Relaxed surfaces of AgAlZn2S4 (I-42m)

Miller indices refer to the conventional cell with roughly a = 5.5 Å, c = 10.7 Å. A slab's termination, or an adsorbate's site, needn't be the most stable one. Unless it was free, the lattice is the bulk crystal's, which may come from another functional.

A (110) slab (3 Ag, 3 Al, 12 S and 6 Zn atoms), relaxed in r2SCAN with the first 8 atoms held:
24
Lattice="6.6296 0 0 -1.9592 6.3335 0 0 0 24.4063" pbc="T T F"
Al 0 0 11.135
S -0.035 2.259 11.135
Ag 2.335 3.167 11.135
S 2.502 5.699 11.135
S -0.858 5.521 12.932
Zn 3.315 0 13.102
Zn -0.98 3.167 13.102
S 3.437 2.354 13.272
S 0.085 2.587 7.153
S 2.224 5.488 7.153
Ag 6.352 0.205 7.626
Al 1.998 3.415 7.736
S 3.464 2.334 8.984
Zn -0.954 3.154 9.139
Zn 1.375 6.312 9.139
S -0.82 5.494 9.381
S 0.172 2.443 15.014
S 2.388 5.448 15.014
Al 2.322 3.176 15.084
Ag -1.748 6.178 15.301
Zn 2.948 0.119 16.551
Zn 5.428 3.482 16.551
S 3.382 2.395 16.911
S -0.769 5.456 17.495

A (101) slab (10 Ag, 10 Al, 40 S and 20 Zn atoms), relaxed in r2SCAN with the first 30 atoms held:
80
Lattice="5.5644 0 0 0 12.035 0 0 0 39.0697" pbc="T T F"
S 4.293 0.357 15.095
S 1.511 6.375 15.095
Zn 2.782 4.524 15.834
Zn 0 10.542 15.834
S 1.271 2.784 16.361
S 4.053 8.802 16.361
Ag 2.782 0.872 17.068
Ag 0 6.89 17.068
S 4.053 4.977 17.775
S 1.271 10.995 17.775
Zn 0 3.238 18.301
Zn 2.782 9.255 18.301
S 4.293 1.387 19.041
S 1.511 7.405 19.041
Al 2.782 5.603 19.535
Al 0 11.621 19.535
S 1.511 3.802 20.029
S 4.293 9.82 20.029
Zn 2.782 1.951 20.768
Zn 0 7.969 20.768
S 1.271 0.212 21.295
S 4.053 6.229 21.295
Ag 0 4.317 22.002
Ag 2.782 10.334 22.002
S 4.053 2.405 22.709
S 1.271 8.422 22.709
Zn 0 0.665 23.235
Zn 2.782 6.683 23.235
S 1.511 4.832 23.974
S 4.293 10.849 23.974
S 1.35 4.266 7.912
S 3.905 9.957 7.87
Ag 5.523 11.636 8.026
Zn 2.539 2.812 9.009
Zn 5.199 8.447 9.027
S 4.168 6.448 9.121
S 1.656 0.622 9.273
Al 0.076 4.797 9.606
Al 2.823 10.735 9.679
S 4.427 2.928 10.234
S 1.539 8.92 10.206
Zn 2.789 6.98 10.905
Zn 0.016 1.033 10.98
S 1.236 5.361 11.492
S 4.072 11.344 11.476
Ag 2.794 3.468 12.092
Ag 0.012 9.412 12.156
S 4.043 7.536 12.842
S 1.305 1.538 12.867
Zn 5.545 5.814 13.399
Zn 2.783 11.822 13.397
S 4.277 3.961 14.114
S 1.506 9.984 14.117
Al 5.56 2.166 14.606
Al 2.78 8.176 14.601
Al 2.778 3.023 24.464
Al 5.562 9.048 24.469
S 1.494 1.228 24.956
S 4.288 7.24 24.953
Zn 0.001 5.402 25.673
Zn 2.763 11.41 25.671
S 4.087 3.651 26.203
S 1.261 9.688 26.228
Ag 2.794 7.812 26.914
Ag 0.012 1.721 26.977
S 1.29 5.88 27.594
S 4.018 11.863 27.578
Zn 2.798 4.156 28.09
Zn 0.007 10.245 28.165
S 1.645 2.261 28.835
S 4.321 8.305 28.864
Al 0.041 6.489 29.391
Al 2.858 0.392 29.464
S 4.439 4.567 29.797
S 1.386 10.777 29.949
Zn 2.416 8.778 30.043
Zn 5.321 2.377 30.06
Ag 2.74 5.588 31.043
S 4.132 0.923 31.158
S 1.123 7.267 31.2
